Relaxed structures from a DFT study of interstitial F at the 30° Shockley partial in Si (Fd-3m)

They can include metastable forms and reference structures, such as a clean host or a free molecule. Learned potentials proposed many of the starting structures, and made any amorphous part.

The defect in the dipole's cell (FSi576, charge -1), relaxed in r2SCAN:
577
Lattice="20.5541 -18.8822 0.9265 19.5229 18.8822 -0.7957 0 0 15.3992" pbc="T T T"
Si 11.992 9.033 -0.319
Si 27.568 9.822 -0.262
Si 16.5 5.889 -0.151
Si 25.386 6.667 -0.172
Si 25.363 9.017 -0.182
Si 14.232 9.816 -0.203
Si 14.255 12.184 -0.183
Si 16.551 3.533 -0.085
Si 23.23 3.528 -0.068
Si 23.175 5.88 -0.123
Si 18.726 6.668 -0.122
Si 18.706 9.025 -0.138
Si 20.93 9.807 -0.133
Si 20.938 12.164 -0.105
Si 23.158 12.949 -0.131
Si 16.499 12.957 -0.116
Si 23.193 15.305 -0.066
Si 21.021 2.74 -0.045
Si 16.556 15.316 -0.042
Si 18.8 16.107 -0.017
Si 12.38 -0.412 0.14
Si 18.915 -0.399 0.083
Si 14.551 0.389 0.068
Si 21.12 0.385 0.064
Si 12.422 -2.78 0.266
Si 25.764 -2.745 0.253
Si 28.084 -6.665 0.404
Si 10.288 -6.037 0.436
Si 10.284 -3.728 0.436
Si 30.334 -3.455 0.444
Si 30.313 -5.838 0.506
Si 8.048 -6.729 0.556
Si 5.877 -2.773 0.671
Si 32.598 -2.727 0.837
Si 5.952 -0.392 0.848
Si 3.788 0.409 0.94
Si 32.527 -0.363 1.032
Si 39.555 -0.407 1.07
Si 37.365 0.391 1.128
Si 4.063 2.764 1.162
Si 6.332 3.53 1.243
Si 6.377 5.895 1.319
Si 33.114 3.591 1.437
Si 33.13 5.931 1.478
Si 8.626 6.65 1.518
Si 28.705 6.71 1.613
Si 28.689 9.049 1.633
Si 10.876 9.846 1.579
Si 9.187 -0.625 1.716
Si 10.95 2.695 1.68
Si 30.904 2.85 1.679
Si 13.136 5.881 1.68
Si 26.508 5.891 1.741
Si 15.356 9.033 1.735
Si 13.174 3.518 1.762
Si 26.555 3.537 1.794
Si 19.843 5.88 1.811
Si 15.367 6.67 1.758
Si 22.061 6.663 1.802
Si 22.038 9.016 1.788
Si 17.589 9.811 1.783
Si 24.255 9.798 1.752
Si 24.254 12.147 1.776
Si 17.605 12.171 1.811
Si 19.836 12.954 1.829
Si 24.483 0.387 1.943
Si 17.681 2.744 1.863
Si 24.355 2.742 1.856
Si 19.899 3.526 1.869
Si 19.886 15.311 1.9
Si 22.113 16.107 1.883
Si 15.597 -0.401 2.042
Si 22.276 -0.4 1.979
Si 28.809 -0.364 1.974
Si 11.246 0.368 2.037
Si 17.802 0.391 2.004
Si 17.961 -16.12 2.096
Si 20.185 -15.322 2.078
Si 20.18 -3.536 2.113
Si 15.726 -2.755 2.128
Si 22.397 -2.754 2.118
Si 20.238 -12.965 2.15
Si 15.817 -12.164 2.204
Si 22.467 -12.18 2.167
Si 15.82 -9.815 2.229
Si 22.486 -9.82 2.197
Si 18.036 -9.029 2.192
Si 24.718 -9.04 2.244
Si 18.015 -6.676 2.179
Si 24.709 -6.678 2.223
Si 13.57 -5.908 2.242
Si 20.233 -5.891 2.17
Si 13.527 -3.554 2.192
Si 26.907 -3.524 2.22
Si 11.388 -9.069 2.348
Si 26.939 -5.888 2.301
Si 9.17 -2.885 2.328
Si 29.128 -2.694 2.296
Si 29.201 -9.85 2.402
Si 11.375 -6.731 2.371
Si 30.844 0.617 2.403
Si 31.449 -6.654 2.462
Si 6.942 -5.957 2.5
Si 6.961 -3.618 2.546
Si 33.698 -5.893 2.659
Si 33.748 -3.527 2.737
Si 7.258 0.365 2.696
Si 36.013 -2.758 2.815
Si 2.72 -0.407 2.86
Si 0.531 0.397 2.912
Si 36.239 -0.398 3.027
Si 34.04 0.347 2.969
Si 7.478 2.706 3.15
Si 34.194 2.717 3.3
Si 32.028 6.711 3.423
Si 9.748 3.434 3.536
Si 9.753 5.826 3.477
Si 11.993 9.032 3.532
Si 29.796 3.717 3.559
Si 29.786 6.024 3.554
Si 11.988 6.651 3.578
Si 14.231 9.818 3.649
Si 27.583 9.808 3.585
Si 14.318 2.736 3.728
Si 27.656 2.764 3.724
Si 16.495 5.885 3.699
Si 23.184 5.88 3.725
Si 18.722 6.666 3.728
Si 25.395 6.671 3.673
Si 18.706 9.023 3.71
Si 25.369 9.022 3.666
Si 20.931 9.807 3.716
Si 14.25 12.187 3.67
Si 20.945 12.165 3.742
Si 16.493 12.96 3.738
Si 23.168 12.95 3.716
Si 21.028 2.741 3.803
Si 16.544 3.526 3.767
Si 23.237 3.526 3.778
Si 16.547 15.321 3.811
Si 23.216 15.308 3.779
Si 18.788 16.109 3.838
Si 18.957 -0.396 3.92
Si 25.508 -0.4 3.93
Si 14.439 0.386 3.949
Si 21.161 0.388 3.9
Si 27.674 0.395 3.863
Si 21.275 -16.116 3.994
Si 16.867 -15.325 4.042
Si 23.517 -15.322 4.02
Si 19.057 -2.75 4.027
Si 12.227 -0.429 4.046
Si 16.913 -12.968 4.109
Si 23.575 -12.962 4.095
Si 19.132 -12.176 4.084
Si 19.143 -9.819 4.113
Si 21.367 -9.035 4.118
Si 21.349 -6.679 4.104
Si 16.902 -5.893 4.105
Si 23.574 -5.899 4.132
Si 16.849 -3.541 4.052
Si 23.525 -3.543 4.067
Si 12.416 -2.776 4.123
Si 25.744 -2.747 4.107
Si 25.817 -12.187 4.161
Si 12.508 -9.84 4.244
Si 25.844 -9.819 4.183
Si 14.712 -9.032 4.164
Si 14.693 -6.683 4.155
Si 28.084 -9.037 4.299
Si 28.093 -6.656 4.251
Si 10.245 -5.917 4.292
Si 30.331 -5.831 4.348
Si 10.225 -3.556 4.299
Si 30.345 -3.441 4.283
Si 8.046 -6.727 4.407
Si 5.919 -2.792 4.513
Si 6.135 -0.43 4.636
Si 32.628 -2.713 4.651
Si 3.929 0.391 4.743
Si 30.924 0.624 4.796
Si 33.007 -0.379 4.964
Si 39.487 -0.405 4.952
Si 37.29 0.392 5.001
Si 4.084 2.756 5.001
Si 6.346 3.52 5.076
Si 33.142 3.607 5.242
Si 6.386 5.889 5.159
Si 33.141 5.943 5.323
Si 30.934 2.883 5.401
Si 8.631 6.648 5.363
Si 10.875 9.847 5.428
Si 10.923 2.681 5.545
Si 13.127 5.87 5.533
Si 28.695 6.726 5.513
Si 28.686 9.061 5.509
Si 13.159 3.502 5.616
Si 26.542 3.546 5.644
Si 26.499 5.899 5.599
Si 15.362 6.662 5.608
Si 22.063 6.663 5.648
Si 15.355 9.026 5.583
Si 22.038 9.015 5.636
Si 17.589 9.807 5.631
Si 24.254 9.796 5.601
Si 24.25 12.144 5.63
Si 28.968 -0.357 5.718
Si 17.685 2.745 5.709
Si 24.344 2.745 5.715
Si 19.901 3.527 5.716
Si 19.846 5.881 5.658
Si 17.609 12.167 5.656
Si 19.841 12.953 5.675
Si 19.895 15.311 5.741
Si 22.124 16.107 5.723
Si 15.632 -0.401 5.846
Si 17.827 0.392 5.825
Si 24.43 0.39 5.846
Si 17.95 -16.121 5.949
Si 20.178 -15.321 5.933
Si 22.238 -0.402 5.863
Si 20.233 -12.963 6.002
Si 15.825 -12.157 6.047
Si 22.463 -12.175 6.019
Si 22.486 -9.815 6.047
Si 18.037 -9.027 6.043
Si 18.013 -6.674 6.033
Si 20.23 -5.892 6.023
Si 13.534 -3.557 6.041
Si 20.175 -3.538 5.966
Si 15.731 -2.755 5.97
Si 22.39 -2.755 5.973
Si 11.091 0.348 5.987
Si 15.822 -9.809 6.079
Si 24.72 -9.034 6.095
Si 24.715 -6.67 6.072
Si 13.576 -5.91 6.085
Si 26.949 -5.878 6.147
Si 26.917 -3.51 6.066
Si 29.153 -2.69 6.137
Si 11.388 -9.07 6.174
Si 11.379 -6.733 6.172
Si 29.202 -9.85 6.25
Si 31.445 -6.651 6.315
Si 9.145 -2.875 6.306
Si 6.937 -5.96 6.355
Si 6.944 -3.623 6.425
Si 33.691 -5.889 6.514
Si 33.727 -3.519 6.592
Si 7.095 0.394 6.65
Si 35.993 -2.761 6.671
Si 2.781 -0.405 6.654
Si 0.588 0.397 6.714
Si 36.157 -0.397 6.921
Si 9.144 -0.622 6.961
Si 33.948 0.417 6.997
Si 7.449 2.725 7.02
Si 34.159 2.778 7.157
Si 9.746 5.832 7.331
Si 32.031 6.715 7.27
Si 9.733 3.443 7.392
Si 29.849 3.56 7.394
Si 29.827 5.916 7.395
Si 11.985 6.652 7.428
Si 11.993 9.033 7.38
Si 27.567 9.826 7.439
Si 16.5 5.888 7.548
Si 25.383 6.67 7.528
Si 25.362 9.019 7.518
Si 14.233 9.814 7.495
Si 14.257 12.182 7.514
Si 27.838 0.418 7.65
Si 14.332 2.737 7.574
Si 27.661 2.767 7.564
Si 16.552 3.532 7.615
Si 23.227 3.53 7.632
Si 23.173 5.882 7.577
Si 18.726 6.668 7.577
Si 18.707 9.025 7.561
Si 20.931 9.806 7.566
Si 20.939 12.163 7.594
Si 23.159 12.948 7.569
Si 16.501 12.956 7.581
Si 23.195 15.305 7.634
Si 25.628 -0.394 7.741
Si 21.018 2.74 7.656
Si 16.558 15.315 7.653
Si 18.802 16.107 7.68
Si 21.289 -16.116 7.836
Si 12.381 -0.412 7.84
Si 18.91 -0.398 7.784
Si 14.552 0.389 7.768
Si 21.112 0.386 7.766
Si 16.861 -15.321 7.895
Si 23.529 -15.324 7.86
Si 23.581 -12.964 7.938
Si 19.13 -12.176 7.935
Si 16.84 -3.538 7.905
Si 23.532 -3.535 7.915
Si 19.047 -2.752 7.88
Si 16.908 -12.963 7.961
Si 25.823 -12.192 8.005
Si 19.145 -9.818 7.964
Si 25.846 -9.823 8.03
Si 14.707 -9.035 8.014
Si 21.369 -9.033 7.969
Si 14.682 -6.685 8.008
Si 21.355 -6.675 7.953
Si 16.892 -5.892 7.957
Si 23.581 -5.893 7.981
Si 12.423 -2.779 7.965
Si 25.758 -2.745 7.954
Si 12.493 -9.821 8.095
Si 28.084 -9.038 8.148
Si 28.089 -6.657 8.103
Si 10.289 -6.036 8.136
Si 10.285 -3.728 8.136
Si 30.33 -3.439 8.144
Si 30.325 -5.831 8.203
Si 8.048 -6.726 8.257
Si 5.879 -2.774 8.371
Si 32.602 -2.711 8.521
Si 5.955 -0.393 8.547
Si 3.792 0.409 8.637
Si 39.558 -0.407 8.76
Si 37.368 0.395 8.807
Si 32.822 -0.365 8.938
Si 4.065 2.764 8.861
Si 6.333 3.531 8.942
Si 6.377 5.896 9.018
Si 33.118 3.607 9.126
Si 33.133 5.945 9.177
Si 8.626 6.65 9.217
Si 28.7 6.721 9.318
Si 28.687 9.057 9.336
Si 10.876 9.845 9.278
Si 9.187 -0.625 9.417
Si 10.95 2.694 9.38
Si 30.907 2.879 9.355
Si 13.136 5.881 9.379
Si 26.505 5.896 9.441
Si 15.357 9.032 9.434
Si 13.174 3.517 9.461
Si 26.55 3.543 9.494
Si 19.843 5.881 9.512
Si 15.368 6.669 9.457
Si 22.06 6.664 9.503
Si 22.038 9.017 9.489
Si 17.59 9.811 9.482
Si 24.254 9.799 9.452
Si 24.254 12.148 9.476
Si 17.605 12.17 9.51
Si 19.836 12.953 9.528
Si 28.832 -0.37 9.65
Si 24.473 0.39 9.647
Si 17.68 2.744 9.564
Si 24.351 2.744 9.556
Si 19.897 3.526 9.57
Si 19.887 15.311 9.599
Si 22.113 16.106 9.582
Si 15.596 -0.4 9.743
Si 22.269 -0.4 9.68
Si 11.247 0.368 9.736
Si 17.8 0.391 9.706
Si 17.965 -16.118 9.791
Si 20.19 -15.321 9.775
Si 20.239 -12.963 9.849
Si 20.178 -3.536 9.813
Si 15.725 -2.754 9.828
Si 22.395 -2.753 9.819
Si 15.821 -12.16 9.902
Si 22.469 -12.179 9.866
Si 15.821 -9.811 9.929
Si 22.487 -9.819 9.896
Si 18.037 -9.027 9.891
Si 24.719 -9.039 9.943
Si 18.015 -6.674 9.879
Si 24.71 -6.676 9.922
Si 13.57 -5.907 9.943
Si 20.232 -5.891 9.869
Si 13.527 -3.554 9.892
Si 26.906 -3.522 9.92
Si 11.388 -9.067 10.049
Si 26.942 -5.886 10.001
Si 9.171 -2.885 10.028
Si 29.13 -2.698 10.002
Si 30.9 0.618 9.952
Si 29.202 -9.849 10.101
Si 11.375 -6.729 10.071
Si 31.451 -6.654 10.162
Si 6.942 -5.957 10.202
Si 6.962 -3.618 10.247
Si 33.701 -5.899 10.357
Si 33.743 -3.534 10.433
Si 7.258 0.365 10.397
Si 36.013 -2.771 10.512
Si 2.723 -0.407 10.555
Si 0.535 0.398 10.604
Si 36.297 -0.416 10.723
Si 34.131 0.383 10.781
Si 7.478 2.706 10.85
Si 34.2 2.76 11
Si 32.029 6.712 11.125
Si 9.748 3.434 11.235
Si 9.753 5.826 11.176
Si 11.992 9.032 11.232
Si 29.798 3.71 11.255
Si 29.789 6.019 11.25
Si 11.988 6.651 11.277
Si 14.231 9.816 11.347
Si 27.582 9.809 11.29
Si 14.318 2.737 11.428
Si 27.656 2.765 11.418
Si 16.494 5.885 11.4
Si 23.183 5.881 11.425
Si 18.721 6.666 11.428
Si 25.394 6.673 11.376
Si 18.705 9.024 11.41
Si 25.368 9.023 11.367
Si 20.93 9.808 11.416
Si 14.251 12.185 11.371
Si 20.944 12.165 11.442
Si 16.494 12.956 11.437
Si 23.167 12.951 11.417
Si 21.028 2.741 11.503
Si 16.544 3.527 11.468
Si 23.237 3.527 11.48
Si 16.545 15.316 11.515
Si 23.215 15.309 11.479
Si 18.787 16.107 11.537
Si 18.956 -0.396 11.621
Si 25.526 -0.398 11.616
Si 14.438 0.386 11.649
Si 21.161 0.388 11.603
Si 27.7 0.398 11.55
Si 21.276 -16.116 11.693
Si 16.883 -15.317 11.741
Si 23.518 -15.321 11.719
Si 19.057 -2.75 11.728
Si 12.226 -0.429 11.747
Si 16.917 -12.961 11.809
Si 23.576 -12.962 11.794
Si 19.136 -12.174 11.783
Si 19.145 -9.817 11.813
Si 21.368 -9.034 11.818
Si 21.351 -6.677 11.803
Si 16.902 -5.893 11.805
Si 23.576 -5.897 11.832
Si 16.849 -3.54 11.753
Si 23.527 -3.541 11.766
Si 12.416 -2.775 11.823
Si 25.747 -2.745 11.808
Si 25.818 -12.186 11.86
Si 12.508 -9.839 11.944
Si 25.845 -9.818 11.882
Si 14.713 -9.031 11.864
Si 14.693 -6.682 11.855
Si 28.085 -9.036 11.999
Si 28.096 -6.655 11.952
Si 10.245 -5.916 11.993
Si 30.334 -5.832 12.049
Si 10.225 -3.555 12
Si 30.351 -3.442 11.989
Si 8.046 -6.727 12.11
Si 5.918 -2.792 12.213
Si 6.133 -0.43 12.336
Si 32.638 -2.715 12.354
Si 3.926 0.391 12.443
Si 30.959 0.597 12.399
Si 39.502 -0.407 12.646
Si 33.031 -0.383 12.691
Si 37.313 0.393 12.708
Si 4.083 2.756 12.701
Si 6.346 3.52 12.775
Si 6.385 5.888 12.859
Si 33.138 3.601 12.955
Si 33.14 5.939 13.024
Si 30.939 2.845 13.08
Si 8.631 6.648 13.062
Si 10.874 9.847 13.128
Si 10.922 2.681 13.245
Si 13.127 5.871 13.233
Si 28.701 6.714 13.216
Si 28.689 9.052 13.209
Si 13.158 3.503 13.316
Si 26.547 3.543 13.344
Si 26.502 5.895 13.298
Si 15.361 6.663 13.308
Si 22.063 6.663 13.349
Si 15.354 9.027 13.284
Si 22.037 9.016 13.337
Si 17.589 9.807 13.332
Si 24.253 9.796 13.302
Si 24.249 12.145 13.33
Si 29.007 -0.354 13.388
Si 17.685 2.745 13.409
Si 24.349 2.743 13.414
Si 19.901 3.527 13.416
Si 19.845 5.882 13.358
Si 17.608 12.167 13.358
Si 19.839 12.953 13.375
Si 19.893 15.311 13.442
Si 22.122 16.108 13.423
Si 15.632 -0.401 13.547
Si 17.828 0.392 13.526
Si 24.449 0.389 13.54
Si 20.181 -15.32 13.633
Si 22.251 -0.402 13.559
Si 17.953 -16.118 13.653
Si 20.235 -12.962 13.702
Si 15.825 -12.16 13.749
Si 22.464 -12.174 13.719
Si 22.487 -9.814 13.746
Si 18.037 -9.027 13.743
Si 18.014 -6.674 13.733
Si 20.231 -5.892 13.722
Si 13.534 -3.558 13.741
Si 20.177 -3.537 13.666
Si 15.731 -2.755 13.67
Si 22.393 -2.755 13.672
Si 11.089 0.349 13.687
Si 15.822 -9.811 13.779
Si 24.72 -9.033 13.795
Si 24.717 -6.669 13.771
Si 13.576 -5.911 13.785
Si 26.951 -5.876 13.847
Si 26.927 -3.507 13.764
Si 29.163 -2.686 13.839
Si 11.388 -9.071 13.874
Si 11.379 -6.734 13.872
Si 29.202 -9.851 13.95
Si 31.444 -6.652 14.019
Si 9.144 -2.874 14.006
Si 6.936 -5.96 14.056
Si 6.943 -3.622 14.125
Si 33.691 -5.891 14.214
Si 33.722 -3.525 14.304
Si 35.992 -2.764 14.375
Si 2.778 -0.405 14.355
Si 0.584 0.397 14.419
Si 7.092 0.394 14.35
Si 36.189 -0.402 14.625
Si 9.142 -0.622 14.661
Si 34 0.405 14.716
Si 7.448 2.725 14.72
Si 34.166 2.769 14.863
Si 9.746 5.832 15.03
Si 32.031 6.708 14.972
Si 9.732 3.443 15.092
Si 29.861 3.522 15.096
Si 29.836 5.887 15.093
Si 11.984 6.653 15.128
F 31.259 -0.276 15.221
Si 27.869 0.414 15.338
Si 14.332 2.737 15.274
Si 27.665 2.758 15.261
Si 25.652 -0.393 15.436
Si 21.287 -16.117 15.538
Si 16.86 -15.318 15.598
Si 23.527 -15.325 15.56
Si 23.579 -12.966 15.638
Si 19.131 -12.174 15.636
Si 16.841 -3.539 15.604
Si 23.537 -3.534 15.614
Si 19.049 -2.752 15.579
Si 16.91 -12.962 15.662
Si 25.821 -12.195 15.704
Si 19.146 -9.817 15.664
Si 25.843 -9.827 15.73
Si 14.706 -9.037 15.715
Si 21.37 -9.032 15.668
Si 14.682 -6.687 15.708
Si 21.356 -6.674 15.652
Si 16.893 -5.893 15.657
Si 23.583 -5.892 15.68
Si 12.493 -9.826 15.794
Si 28.08 -9.043 15.847
